Relaxed point defects in KTlGa2S4 (C2/c)

Each is one defect in a periodic cell, named by the atoms that it adds and removes. Nearby atoms may have rearranged, and its site needn't be the most stable one. Unless it was free, the lattice is the bulk crystal's, which may come from another functional.

Ga in place of one S atom (Ga17K8S31Tl8, charge -3), relaxed in r2SCAN+rVV10:
64
Lattice="0 -10.3241 0 -10.3246 0 0.0178 2.6014 0 -14.7201" pbc="T T T"
S -3.298 -8.249 -13.763
S 2.006 -3.342 -13.789
S -0.599 -5.889 -13.686
S -5.557 -0.809 -13.725
K 1.808 -8.173 -13.206
K -3.198 -3.102 -13.113
Tl -5.804 -5.745 -12.951
Tl -0.245 -0.85 -12.9
Ga -4.446 -9.672 -12.393
Ga 0.687 -4.509 -12.365
Ga -1.981 -7.094 -12.287
Ga -7.212 -1.797 -12.192
S -5.778 -8.373 -11.061
S -3.279 -5.65 -11.077
S -0.737 -3.381 -11.051
S -3.155 -0.649 -11.076
S -0.575 -8.347 -11.02
S -8.342 -5.87 -11.04
S -5.702 -3.329 -11.037
Ga 1.869 -0.139 -10.997
Ga -4.441 -7.1 -9.776
Ga 0.734 -1.89 -9.836
Ga -1.908 -9.68 -9.713
Ga -7.09 -4.49 -9.706
Tl -6.205 -0.758 -9.214
Tl -0.688 -5.789 -9.141
K -3.255 -3.076 -8.986
K -8.178 -8.089 -8.855
S -3.079 -8.24 -8.355
S -5.785 -5.863 -8.381
S -8.471 -3.416 -8.27
S -0.885 -0.841 -8.331
S -7.065 -9.633 -6.3
S 0.699 -7.087 -6.309
S -1.915 -4.462 -6.317
S -4.425 -1.898 -6.313
Tl -2.05 -9.833 -5.815
K -4.554 -7.134 -5.773
Tl -7.206 -4.615 -5.758
K 0.611 -1.938 -5.825
Ga -0.651 -5.817 -4.998
Ga -5.783 -0.665 -4.988
Ga -8.387 -8.407 -4.9
Ga -3.225 -3.221 -4.906
S -2.025 -7.123 -3.76
S -7.194 -1.974 -3.785
S 0.637 -9.793 -3.695
S -4.519 -9.63 -3.668
S -4.52 -4.634 -3.697
S 0.632 -4.458 -3.69
S -7.024 -7.144 -3.597
S -1.84 -1.985 -3.58
Ga -0.66 -8.4 -2.469
Ga -5.811 -3.227 -2.475
Ga -8.408 -5.827 -2.378
Ga -3.249 -0.68 -2.369
K -4.475 -7.108 -1.584
Tl -1.853 -4.595 -1.558
Tl -6.968 -9.837 -1.518
K -9.633 -1.932 -1.522
S -1.964 -9.647 -1.066
S -9.753 -7.082 -1.051
S -7.122 -4.477 -1.07
S -4.608 -1.926 -1.052

Ga in place of one S atom (Ga17K8S31Tl8, charge +2, atomic moments summing to 0.6 μB), loosely relaxed in r2SCAN+rVV10:
64
Lattice="0 -10.3241 0 -10.3246 0 0.0178 2.6014 0 -14.7201" pbc="T T T"
S -3.064 -8.372 -13.663
S 2.175 -3.409 -13.711
S -5.709 -0.72 -13.729
S -0.321 -5.995 -13.477
K 1.942 -8.422 -13.232
Tl -5.662 -5.831 -13.231
K -3.131 -3.268 -13.152
Tl -0.792 -0.427 -13.197
Ga -4.478 -9.666 -12.413
Ga 0.934 -4.556 -12.268
Ga -7.02 -1.96 -12.344
Ga -1.842 -7.117 -12.182
S -5.928 -8.386 -11.213
S 1.965 -0.552 -11.168
S -3.238 -0.761 -11.109
S -3.181 -5.748 -10.957
S -5.686 -3.258 -11.02
S -0.595 -3.318 -11.008
S -0.539 -8.423 -10.868
Ga -7.146 -4.567 -9.956
Ga -4.615 -7.145 -9.879
Ga -1.995 -9.77 -9.768
Ga 0.678 -1.788 -9.837
Ga 0.605 -4.951 -9.603
Tl -5.791 -0.651 -9.051
K -8.334 -8.392 -8.919
K -3.133 -3.202 -8.927
Tl -1.35 -6.536 -8.464
S -6.043 -5.967 -8.549
S -3.468 -8.567 -8.442
S -8.434 -3.232 -8.449
S -0.69 -0.715 -8.407
S 0.78 -6.955 -6.363
S -4.482 -1.904 -6.388
S -7.073 -9.664 -6.317
S -1.8 -4.41 -6.317
K -4.579 -7.123 -5.786
K 0.684 -1.915 -5.757
Tl -1.986 -9.727 -5.597
Tl -7.08 -4.501 -5.6
Ga -8.375 -8.354 -4.975
Ga -3.219 -3.185 -4.997
Ga -5.764 -0.654 -4.982
Ga -0.548 -5.757 -4.937
S 0.658 -9.724 -3.733
S -4.493 -9.605 -3.682
S -6.994 -7.089 -3.676
S -1.971 -7.056 -3.747
S -4.491 -4.576 -3.739
S -7.125 -1.909 -3.662
S -1.841 -1.921 -3.704
S -9.635 -4.4 -3.601
Ga -0.613 -8.335 -2.454
Ga -8.359 -5.817 -2.37
Ga -5.738 -3.198 -2.413
Ga -3.216 -0.654 -2.408
Tl -7.109 -9.592 -1.729
Tl -1.966 -4.454 -1.71
K -4.424 -7.068 -1.578
K -9.677 -1.874 -1.602
S -1.904 -9.652 -1.096
S -9.635 -7.115 -1.009
S -6.993 -4.549 -1.048
S -4.409 -1.992 -1.01

Ga in place of one S atom (Ga17K8S31Tl8, charge +4, atomic moments summing to 0.7 μB), loosely relaxed in r2SCAN+rVV10:
64
Lattice="0 -10.3241 0 -10.3246 0 0.0178 2.6014 0 -14.7201" pbc="T T T"
S -3.233 -8.385 -13.74
S -0.542 -5.954 -13.743
S 2.279 -3.6 -13.685
S -5.726 -0.794 -13.705
K 1.919 -8.351 -13.264
Tl -5.616 -5.924 -13.302
Tl -0.854 -0.403 -13.284
K -3.281 -3.137 -13.207
Ga 0.439 -4.263 -12.74
Ga -4.548 -9.688 -12.396
Ga -1.98 -7.102 -12.37
Ga -7.075 -1.996 -12.336
S -5.971 -8.393 -11.156
S 1.901 -0.592 -11.243
S -0.547 -8.331 -11.062
S -3.24 -0.698 -11.082
S -3.24 -5.707 -11.047
S -0.631 -3.445 -11.033
S -5.648 -3.24 -10.987
Ga 0.632 -1.894 -9.971
Ga -4.602 -7.144 -9.897
Ga -1.944 -9.693 -9.828
Ga -6.745 -4.229 -9.418
Tl -1.201 -6.307 -9.19
Tl -5.701 -0.51 -9.06
K -3.009 -3.069 -8.951
K -8.452 -8.572 -8.917
S -3.219 -8.32 -8.48
S -6.073 -6.062 -8.464
S -0.63 -0.693 -8.518
S -8.362 -3.087 -8.391
Ga 0.466 -4.965 -7.453
S -4.512 -1.951 -6.431
S -7.031 -9.668 -6.323
S 0.557 -7.171 -6.332
S -1.837 -4.581 -6.346
K -4.543 -7.201 -5.789
K 0.812 -1.731 -5.744
Tl -1.989 -9.733 -5.639
Tl -6.889 -4.396 -5.521
Ga -3.189 -3.14 -5.024
Ga -5.741 -0.674 -4.973
Ga -8.288 -8.37 -4.946
Ga -0.675 -5.9 -4.812
S -4.423 -4.596 -3.792
S -1.776 -1.907 -3.799
S -9.625 -9.706 -3.708
S -4.475 -9.66 -3.658
S -6.967 -7.048 -3.724
S -9.638 -4.457 -3.746
S -2.051 -7.17 -3.635
S -7.08 -1.96 -3.65
Ga -0.588 -8.395 -2.393
Ga -8.359 -5.805 -2.423
Ga -5.675 -3.245 -2.41
Ga -3.158 -0.707 -2.424
Tl -1.921 -4.479 -1.785
Tl -7.14 -9.65 -1.739
K -4.554 -7.084 -1.643
K -9.669 -1.95 -1.616
S -1.813 -9.786 -1.067
S -7.003 -4.551 -1.087
S -9.638 -7.072 -1.038
S -4.281 -2.11 -1.023

Ga in place of one S atom (Ga17K8S31Tl8, charge -2, atomic moments summing to 0.5 μB), relaxed in r2SCAN+rVV10:
64
Lattice="0 -10.3241 0 -10.3246 0 0.0178 2.6014 0 -14.7201" pbc="T T T"
S 2.139 -3.458 -13.79
S -5.433 -0.912 -13.763
S -3.202 -8.312 -13.703
S -0.696 -5.78 -13.633
K 1.685 -8.012 -13.268
K -3.149 -3.204 -13.096
Tl -5.785 -5.754 -12.958
Tl -0.49 -0.595 -12.89
Ga -4.444 -9.71 -12.4
Ga 0.692 -4.443 -12.357
Ga -7.07 -1.931 -12.285
Ga -1.995 -7.066 -12.23
Ga 1.893 -0.221 -11.295
S -5.838 -8.384 -11.149
S -0.656 -3.198 -11.067
S 1.919 -5.853 -11.025
S -5.653 -3.366 -10.956
S -3.201 -0.68 -11.012
S -0.645 -8.329 -10.921
S -3.253 -5.69 -10.949
Ga -4.516 -7.159 -9.754
Ga 0.832 -1.78 -9.766
Ga -7.106 -4.519 -9.683
Ga -1.981 -9.679 -9.643
Tl -6.128 -0.771 -9.296
Tl -0.555 -5.641 -9.103
K -8.317 -8.252 -8.909
K -3.135 -3.095 -8.942
S -5.906 -5.973 -8.371
S -3.298 -8.407 -8.306
S -8.463 -3.373 -8.267
S -0.808 -0.77 -8.297
S -7.119 -9.711 -6.319
S 0.582 -7.172 -6.325
S -1.96 -4.555 -6.282
S -4.571 -2.027 -6.346
Tl -1.841 -9.603 -5.758
K 0.629 -1.972 -5.779
K -4.489 -7.093 -5.749
Tl -7.009 -4.448 -5.733
Ga -5.792 -0.676 -4.988
Ga -8.383 -8.405 -4.944
Ga -0.629 -5.834 -4.939
Ga -3.25 -3.228 -4.944
S -9.655 -9.798 -3.671
S -4.506 -9.628 -3.719
S -7.001 -7.107 -3.711
S -1.859 -1.954 -3.687
S -7.168 -1.938 -3.67
S -1.992 -7.092 -3.62
S -4.5 -4.622 -3.65
S -9.674 -4.464 -3.648
Ga -0.594 -8.41 -2.413
Ga -8.369 -5.847 -2.402
Ga -5.782 -3.219 -2.403
Ga -3.241 -0.664 -2.418
Tl -7.057 -9.715 -1.572
K -4.515 -7.118 -1.566
Tl -1.976 -4.468 -1.612
K -9.687 -1.925 -1.532
S -1.919 -9.697 -1.07
S -7.072 -4.537 -1.058
S -9.572 -7.196 -1.018
S -4.489 -1.956 -1.03

Ga in place of one K atom (Ga17K7S32Tl8, charge +2), loosely relaxed in r2SCAN+rVV10:
64
Lattice="0 -10.3241 0 -10.3246 0 0.0178 2.6014 0 -14.7201" pbc="T T T"
S -3.36 -8.339 -13.716
S -5.95 -0.671 -13.682
S -0.627 -5.972 -13.578
S 2.099 -3.588 -13.555
Tl -5.65 -6.045 -13.232
K -3.172 -3.343 -13.19
K 1.869 -8.432 -13.115
Tl -0.644 -0.67 -13.01
Ga -4.583 -9.726 -12.371
Ga -2.017 -7.216 -12.26
Ga -7.146 -2.022 -12.288
Ga 0.608 -4.65 -12.226
S -3.204 -0.744 -11.171
S -6.021 -8.543 -11.047
S -0.603 -8.442 -10.978
S -3.38 -5.839 -10.967
S -0.795 -3.375 -11.04
S -5.568 -3.154 -11.046
S 1.896 -0.753 -10.926
S -8.399 -5.979 -10.694
Ga -6.881 -4.419 -9.905
Ga -1.973 -9.778 -9.764
Ga -4.666 -7.314 -9.793
Ga 0.519 -2.093 -9.759
Tl -1.236 -6.207 -8.998
Tl -5.925 -0.521 -9.037
K -3.171 -3.078 -8.933
S -3.308 -8.481 -8.383
S -0.8 -0.858 -8.39
Ga -8.456 -5.894 -8.282
S -6.007 -5.925 -8.348
S -8.399 -3.497 -8.339
S 0.823 -7.047 -6.61
S -6.958 -9.642 -6.391
S -1.895 -4.434 -6.381
S -4.498 -1.994 -6.303
K 0.736 -1.861 -5.802
Tl -2.046 -9.865 -5.677
K -4.466 -7.093 -5.737
Tl -6.787 -4.284 -5.476
Ga -0.544 -5.721 -5.112
Ga -8.202 -8.366 -5.028
Ga -5.744 -0.631 -4.976
Ga -3.17 -3.214 -4.909
S -9.606 -9.686 -3.856
S -1.869 -7.104 -3.916
S -9.58 -4.428 -3.789
S -4.465 -9.611 -3.671
S -6.943 -7.064 -3.703
S -7.109 -1.902 -3.653
S -4.421 -4.574 -3.577
S -1.81 -1.941 -3.631
Ga -0.561 -8.37 -2.54
Ga -8.357 -5.811 -2.442
Ga -3.191 -0.65 -2.359
Ga -5.733 -3.175 -2.336
Tl -7.063 -9.711 -1.705
Tl -1.751 -4.674 -1.703
K -4.395 -7.163 -1.578
K -9.683 -1.947 -1.567
S -1.846 -9.614 -1.125
S -9.704 -7.048 -1.094
S -7.12 -4.484 -1.059
S -4.523 -1.845 -0.954

Ga in place of one K atom (Ga17K7S32Tl8, charge +1, atomic moments summing to 0.7 μB), relaxed in r2SCAN+rVV10:
64
Lattice="0 -10.3241 0 -10.3246 0 0.0178 2.6014 0 -14.7201" pbc="T T T"
S -3.352 -8.267 -13.731
S 1.955 -3.281 -13.693
S -5.931 -0.57 -13.703
S -0.623 -5.889 -13.646
Tl -5.689 -5.957 -13.154
K -3.115 -3.362 -13.179
K 1.918 -8.453 -13.095
Tl -0.515 -0.792 -13.03
Ga -4.529 -9.675 -12.378
Ga -1.967 -7.166 -12.305
Ga 0.681 -4.575 -12.322
Ga -7.138 -1.924 -12.325
S -3.174 -0.717 -11.185
S -5.59 -3.112 -11.122
S -5.938 -8.49 -11.033
S -0.57 -8.407 -11.018
S -8.252 -5.885 -11.022
S -3.293 -5.791 -10.982
S -0.725 -3.356 -11.049
S 1.925 -0.663 -10.929
Ga -6.896 -4.392 -9.932
Ga -1.932 -9.757 -9.793
Ga -4.592 -7.232 -9.781
Ga 0.596 -2.07 -9.759
Tl -1.138 -6.223 -9.005
K -3.149 -3.093 -8.956
Tl -5.925 -0.488 -9.037
S -3.225 -8.433 -8.394
Ga -8.581 -6.054 -8.385
S -5.924 -5.86 -8.425
S -8.369 -3.454 -8.397
S -0.769 -0.841 -8.416
S 0.666 -7.201 -6.367
S -7.046 -9.686 -6.333
S -1.932 -4.532 -6.336
S -4.532 -2.039 -6.329
K -4.517 -7.122 -5.756
K 0.714 -1.897 -5.805
Tl -1.952 -9.79 -5.63
Tl -6.869 -4.367 -5.512
Ga -0.603 -5.812 -5.006
Ga -5.76 -0.673 -4.99
Ga -8.303 -8.432 -4.927
Ga -3.215 -3.255 -4.927
S -1.955 -7.143 -3.761
S -9.629 -9.772 -3.666
S -4.465 -9.646 -3.706
S -9.627 -4.46 -3.738
S -1.841 -1.982 -3.651
S -7.126 -1.947 -3.67
S -6.987 -7.12 -3.644
S -4.463 -4.616 -3.589
Ga -0.601 -8.401 -2.424
Ga -8.388 -5.835 -2.402
Ga -3.207 -0.683 -2.375
Ga -5.755 -3.211 -2.349
Tl -7.006 -9.773 -1.668
Tl -1.788 -4.666 -1.682
K -4.426 -7.182 -1.584
K -9.647 -1.987 -1.578
S -1.918 -9.665 -1.06
S -9.737 -7.041 -1.018
S -7.132 -4.491 -1.047
S -4.557 -1.862 -0.973

Ga in place of one Tl atom (Ga17K8S32Tl7, charge +2), loosely relaxed in r2SCAN+rVV10:
64
Lattice="0 -10.3241 0 -10.3246 0 0.0178 2.6014 0 -14.7201" pbc="T T T"
S 1.861 -3.299 -13.8
S -3.029 -8.628 -13.668
S -0.751 -5.853 -13.74
S -5.731 -0.744 -13.707
Ga -7.142 -5.175 -13.354
K -3.06 -3.34 -13.16
K 2.131 -8.76 -13.127
Tl -0.798 -0.545 -13.022
Ga 0.396 -4.53 -12.379
Ga -7.021 -2.033 -12.399
Ga -4.467 -9.738 -12.319
Ga -1.9 -7.23 -12.3
S -5.806 -3.915 -11.769
S 1.981 -6.009 -11.514
S -5.828 -8.409 -11.11
S -0.501 -8.502 -11.001
S -3.085 -5.83 -10.987
S -0.749 -3.254 -11.005
S -8.188 -0.756 -11.001
S -3.275 -0.825 -10.961
Ga -7.074 -4.754 -9.954
Ga -4.422 -7.207 -9.827
Ga 0.757 -2.062 -9.789
Ga -1.897 -9.787 -9.713
Tl -0.727 -5.908 -8.969
K -8.365 -8.421 -8.89
K -3.365 -3.354 -8.92
Tl -5.624 -0.365 -8.912
S -8.276 -3.474 -8.556
S -5.809 -5.932 -8.527
S -3.203 -8.486 -8.36
S -0.524 -0.755 -8.426
S -4.557 -1.888 -6.359
S -1.945 -4.467 -6.256
S -7.186 -9.543 -6.168
S 0.622 -7.069 -6.229
K 0.685 -1.947 -5.795
K -4.548 -7.039 -5.75
Tl -1.764 -9.52 -5.623
Tl -7.083 -4.461 -5.6
Ga -3.252 -3.098 -4.955
Ga -5.778 -0.558 -4.974
Ga -0.608 -5.723 -4.893
Ga -8.409 -8.224 -4.751
S -4.474 -9.508 -3.717
S -4.556 -4.469 -3.667
S -7.172 -1.812 -3.689
S -1.843 -1.811 -3.693
S 0.616 -4.366 -3.564
S -2.004 -6.907 -3.511
S -7.08 -6.965 -3.417
S -9.631 -9.498 -3.285
Ga -5.811 -3.065 -2.376
Ga -3.222 -0.541 -2.41
Ga -0.769 -8.217 -2.208
Ga -8.387 -5.597 -2.174
Tl -2.146 -4.304 -1.758
Tl -6.919 -9.749 -1.621
K -9.685 -1.865 -1.606
K -4.582 -7.061 -1.548
S -4.473 -1.827 -1.018
S -2.048 -9.539 -0.925
S -7.12 -4.24 -0.937
S -9.605 -6.673 -0.436

Ga in place of one Tl atom (Ga17K8S32Tl7, charge +1, atomic moments summing to 0.6 μB), loosely relaxed in r2SCAN+rVV10:
64
Lattice="0 -10.3241 0 -10.3246 0 0.0178 2.6014 0 -14.7201" pbc="T T T"
S -3.057 -8.505 -13.688
S -0.641 -5.861 -13.686
S 2.103 -3.343 -13.69
S -5.781 -0.661 -13.683
K 2.051 -8.497 -13.178
K -3.147 -3.38 -13.175
Tl -0.791 -0.485 -13.086
Ga -6.642 -4.979 -12.855
Ga 0.564 -4.522 -12.365
Ga -4.462 -9.664 -12.348
Ga -1.927 -7.141 -12.271
Ga -7.063 -1.842 -12.272
S -8.217 -5.862 -11.242
S -5.733 -3.4 -11.185
S -5.839 -8.379 -11.096
S -0.696 -3.221 -11.089
S -0.53 -8.388 -10.957
S -3.162 -5.749 -10.986
S -3.206 -0.737 -11.039
S -8.347 -0.576 -10.979
Ga -4.471 -7.139 -9.793
Ga 0.675 -1.97 -9.77
Ga -1.921 -9.701 -9.713
Ga -7.074 -4.547 -9.671
Tl -0.699 -5.818 -8.97
Tl -5.614 -0.415 -8.972
K -8.319 -8.34 -8.911
K -3.235 -3.223 -8.93
S -3.27 -8.454 -8.359
S -5.804 -5.888 -8.405
S -8.423 -3.318 -8.387
S -0.654 -0.744 -8.399
S -4.59 -1.983 -6.355
S -7.15 -9.663 -6.276
S 0.609 -7.13 -6.339
S -2.015 -4.545 -6.313
K -4.544 -7.089 -5.724
K 0.661 -1.896 -5.747
Tl -1.852 -9.586 -5.619
Tl -7.079 -4.475 -5.584
Ga -0.652 -5.809 -4.987
Ga -3.281 -3.197 -4.95
Ga -5.81 -0.648 -4.977
Ga -8.413 -8.341 -4.895
S -4.53 -9.606 -3.688
S -2.016 -7.061 -3.656
S 0.621 -4.439 -3.7
S -7.179 -1.895 -3.658
S -1.887 -1.921 -3.692
S -9.681 -9.687 -3.573
S -7.06 -7.062 -3.6
S -4.546 -4.563 -3.626
Ga -3.251 -0.645 -2.396
Ga -0.647 -8.302 -2.319
Ga -8.441 -5.775 -2.322
Ga -5.83 -3.181 -2.348
Tl -1.954 -4.52 -1.772
Tl -7.059 -9.676 -1.69
K -4.544 -7.094 -1.575
K -9.692 -1.915 -1.616
S -1.961 -9.656 -1.034
S -7.188 -4.422 -0.991
S -4.517 -1.914 -0.986
S -9.741 -6.979 -0.901

Tl in place of one S atom (Ga16K8S31Tl9, charge +1), loosely relaxed in r2SCAN+rVV10:
64
Lattice="0 -10.3241 0 -10.3246 0 0.0178 2.6014 0 -14.7201" pbc="T T T"
S 1.674 -2.862 -13.956
S -1.146 -5.492 -13.902
S -3.368 -8.304 -13.664
S -5.809 -0.643 -13.581
K 2.142 -8.649 -13.266
Tl -5.514 -6.037 -13.234
K -3.366 -3.095 -13.087
Tl -0.561 -0.751 -13.093
Ga 0.557 -4.486 -12.853
Ga -1.988 -6.993 -12.388
Ga -7.217 -1.982 -12.358
Ga -4.573 -9.603 -12.221
S -0.482 -8.246 -11.203
S -6.04 -3.507 -11.171
S 1.929 -0.573 -11.052
Tl 1.928 -5.76 -11.042
S -3.231 -5.66 -11.042
S -3.199 -0.628 -11.029
S -5.927 -8.275 -10.857
S -0.355 -3.544 -10.865
Ga -1.832 -9.595 -9.836
Ga -4.446 -7.002 -9.677
Ga 0.789 -1.987 -9.699
Ga -6.989 -4.492 -9.229
K -3.073 -3.113 -8.992
Tl -5.86 -0.766 -8.993
K -8.544 -8.647 -8.804
Tl -0.91 -6.043 -8.825
S -0.6 -0.631 -8.47
S -3.043 -8.287 -8.4
S -5.314 -5.526 -8.16
S -8.093 -2.867 -8.115
S -4.4 -1.894 -6.359
S -7.005 -9.61 -6.284
S 0.827 -7.013 -6.333
S -1.826 -4.423 -6.327
Tl -2.043 -9.832 -5.652
K -4.609 -7.241 -5.697
K 0.542 -1.948 -5.706
Tl -7.156 -4.632 -5.535
Ga -0.588 -5.82 -5.01
Ga -5.765 -0.704 -4.997
Ga -8.36 -8.387 -4.893
Ga -3.224 -3.243 -4.948
S -1.996 -7.152 -3.839
S 0.649 -9.764 -3.686
S -4.524 -9.674 -3.655
S -4.514 -4.627 -3.694
S 0.642 -4.459 -3.67
S -7.143 -1.986 -3.745
S -1.875 -1.988 -3.595
S -7.035 -7.165 -3.502
Ga -0.666 -8.382 -2.461
Ga -5.791 -3.255 -2.409
Ga -8.444 -5.828 -2.333
Ga -3.261 -0.709 -2.345
Tl -1.897 -4.61 -1.807
Tl -7.005 -9.813 -1.693
K -4.418 -7.227 -1.642
K -9.556 -1.949 -1.633
S -2.01 -9.618 -1.065
S -9.856 -7.019 -1.006
S -7.179 -4.448 -1.027
S -4.593 -1.939 -0.986

Tl in place of one S atom (Ga16K8S31Tl9, charge +3), relaxed in r2SCAN+rVV10:
64
Lattice="0 -10.3241 0 -10.3246 0 0.0178 2.6014 0 -14.7201" pbc="T T T"
S -3.197 -8.249 -13.671
S -0.47 -5.842 -13.744
S -7.865 -3.479 -13.487
S -5.724 -0.648 -13.539
K 2.043 -8.6 -13.253
Tl -5.48 -6.047 -13.347
K -3.397 -3.056 -13.152
Tl -0.824 -0.417 -13.17
Ga 0.54 -4.182 -12.704
Ga -4.473 -9.535 -12.288
Ga -1.864 -6.975 -12.297
Ga -6.913 -1.916 -12.055
S -0.425 -8.283 -11.114
S -0.546 -3.172 -11.097
S -5.824 -8.182 -10.986
S -3.101 -5.534 -11.048
S -3.149 -0.555 -11.025
S -8.25 -0.512 -10.959
S -5.627 -3.185 -10.597
Tl -7.744 -5.355 -10.535
Ga -1.8 -9.537 -9.785
Ga -4.38 -6.879 -9.764
Ga 0.805 -1.87 -9.753
K -2.764 -2.927 -8.957
Tl -5.445 -0.091 -8.969
K -8.466 -8.482 -8.864
Tl -0.749 -5.938 -8.944
S -3.055 -8.184 -8.423
Ga -6.201 -3.508 -8.381
S -0.559 -0.586 -8.441
S -5.825 -5.808 -8.289
S -8.469 -3.35 -8.289
S -4.927 -2.321 -6.665
S -7.307 -9.808 -6.361
S -2.096 -4.737 -6.44
S 0.574 -7.201 -6.326
K -4.631 -7.254 -5.76
K 0.561 -1.965 -5.762
Tl -1.827 -9.581 -5.701
Tl -7.411 -4.857 -5.495
Ga -3.449 -3.472 -5.138
Ga -6.024 -0.842 -5.107
Ga -0.742 -5.902 -5
Ga -8.497 -8.499 -4.904
S -2.093 -2.057 -4.006
S -4.632 -9.83 -3.93
S -2.106 -7.174 -3.704
S -4.657 -4.745 -3.732
S 0.514 -4.514 -3.719
S -7.284 -2.072 -3.709
S 0.564 -9.851 -3.62
S -7.152 -7.233 -3.587
Ga -3.346 -0.803 -2.569
Ga -0.723 -8.433 -2.407
Ga -8.548 -5.889 -2.37
Ga -5.868 -3.32 -2.445
Tl -2.058 -4.525 -1.864
Tl -7.039 -9.911 -1.76
K -4.535 -7.27 -1.661
K -9.845 -1.985 -1.546
S -2.081 -9.806 -1.181
S -7.221 -4.539 -1.072
S -4.54 -2.06 -1.094
S -9.89 -7.064 -0.978

Tl in place of one S atom (Ga16K8S31Tl9, charge -1), relaxed in r2SCAN+rVV10:
64
Lattice="0 -10.3241 0 -10.3246 0 0.0178 2.6014 0 -14.7201" pbc="T T T"
S 2.349 -3.69 -13.829
S -5.241 -1.059 -13.822
S -3.234 -8.281 -13.628
K 1.523 -7.679 -13.468
S -0.825 -5.644 -13.51
Tl -1.044 -0.282 -13.159
Tl -5.731 -5.86 -12.982
K -3.072 -3.326 -13.016
Ga -4.496 -9.774 -12.412
Ga 0.764 -4.371 -12.353
Ga -6.85 -2.13 -12.36
Ga -2.025 -7.047 -12.111
Tl 1.828 -0.157 -11.815
S -6.015 -8.549 -11.202
S -0.387 -2.835 -11.188
S 1.867 -5.853 -10.987
S -3.209 -0.712 -11.021
S -5.575 -3.46 -10.863
S -0.674 -8.325 -10.826
S -3.355 -5.805 -10.798
Ga -4.697 -7.307 -9.714
Ga -2.024 -9.704 -9.602
Ga -7.106 -4.58 -9.645
Ga 1.012 -1.566 -9.632
Tl -6.04 -0.891 -9.181
Tl -0.418 -5.484 -9.049
K -8.43 -8.388 -8.889
K -2.983 -3.077 -8.943
S -3.535 -8.637 -8.296
S -6.082 -6.143 -8.324
S -8.43 -3.335 -8.265
S -0.782 -0.733 -8.253
S -7.124 -9.738 -6.337
S 0.552 -7.152 -6.343
S -1.967 -4.558 -6.284
S -4.595 -2.038 -6.347
K -4.419 -7.043 -5.751
Tl -1.833 -9.573 -5.727
Tl -6.98 -4.424 -5.685
K 0.664 -1.976 -5.739
Ga -8.378 -8.389 -4.995
Ga -3.247 -3.223 -4.951
Ga -5.797 -0.671 -4.976
Ga -0.629 -5.818 -4.928
S -6.995 -7.082 -3.77
S -9.645 -9.783 -3.712
S -4.506 -9.622 -3.707
S -1.852 -1.937 -3.714
S -1.971 -7.062 -3.573
S -4.495 -4.596 -3.636
S -9.672 -4.465 -3.618
S -7.149 -1.921 -3.615
Ga -0.566 -8.411 -2.426
Ga -8.333 -5.839 -2.403
Ga -5.781 -3.22 -2.357
Ga -3.225 -0.655 -2.424
Tl -7.088 -9.662 -1.643
Tl -1.998 -4.401 -1.646
K -4.561 -7.051 -1.548
K -9.719 -1.864 -1.512
S -1.883 -9.704 -1.078
S -9.458 -7.277 -1.043
S -7.044 -4.563 -1.018
S -4.414 -1.992 -1.013

Tl in place of one S atom (Ga16K8S31Tl9, charge -3), relaxed in r2SCAN+rVV10:
64
Lattice="0 -10.3241 0 -10.3246 0 0.0178 2.6014 0 -14.7201" pbc="T T T"
S -3.172 -8.465 -13.72
S -0.58 -5.864 -13.707
S 1.934 -3.242 -13.746
S -5.788 -0.651 -13.639
K 2.016 -8.397 -13.141
Tl -5.886 -5.796 -13.072
K -3.298 -3.095 -13.075
Tl -0.691 -0.547 -13.071
Ga -1.94 -7.107 -12.369
Ga 0.648 -4.504 -12.354
Ga -4.498 -9.652 -12.287
Ga -7.113 -1.968 -12.336
S -3.256 -5.689 -11.206
S -5.759 -3.373 -11.201
S -0.529 -8.385 -11.131
S -0.738 -3.198 -11.106
S 1.936 -0.597 -11.076
S -5.848 -8.395 -10.981
S 1.888 -5.879 -11.022
S -3.201 -0.662 -10.987
Ga -1.89 -9.604 -9.774
Ga -4.476 -7.035 -9.819
Ga -7.121 -4.505 -9.773
Ga 0.617 -1.936 -9.799
K -8.601 -8.427 -8.985
Tl -0.698 -5.782 -8.912
K -3.316 -3.186 -8.93
Tl -6.102 -1.048 -8.823
S -2.931 -8.052 -8.489
S -5.697 -5.672 -8.45
S -8.42 -3.223 -8.4
S -0.64 -0.624 -8.42
Tl -6.171 -9.133 -6.907
S 0.819 -6.819 -6.395
S -1.868 -4.448 -6.235
S -4.553 -2.171 -6.185
Tl -2.981 -9.928 -5.857
K -4.242 -6.641 -5.799
K 0.531 -1.876 -5.727
Tl -7.224 -4.642 -5.505
Ga -8.081 -8.412 -5.217
Ga -0.563 -5.833 -4.959
Ga -6.071 -0.659 -5.018
Ga -3.227 -3.276 -4.804
S -9.554 -9.712 -3.832
S -1.952 -7.171 -3.748
S -9.681 -4.455 -3.561
S -1.858 -1.969 -3.565
S -6.982 -7.032 -3.544
S -4.464 -4.65 -3.467
S -7.176 -2.053 -3.463
S -4.63 -9.781 -3.355
Ga -0.551 -8.474 -2.534
Ga -8.377 -5.83 -2.274
Ga -5.773 -3.259 -2.215
Ga -3.231 -0.736 -2.216
Tl -7.254 -9.562 -1.798
Tl -1.914 -4.548 -1.699
K -4.397 -7.223 -1.596
K -9.697 -1.848 -1.577
S -1.759 -9.753 -1.021
S -9.722 -7.165 -1.017
S -7.122 -4.532 -0.842
S -4.314 -2.19 -0.812
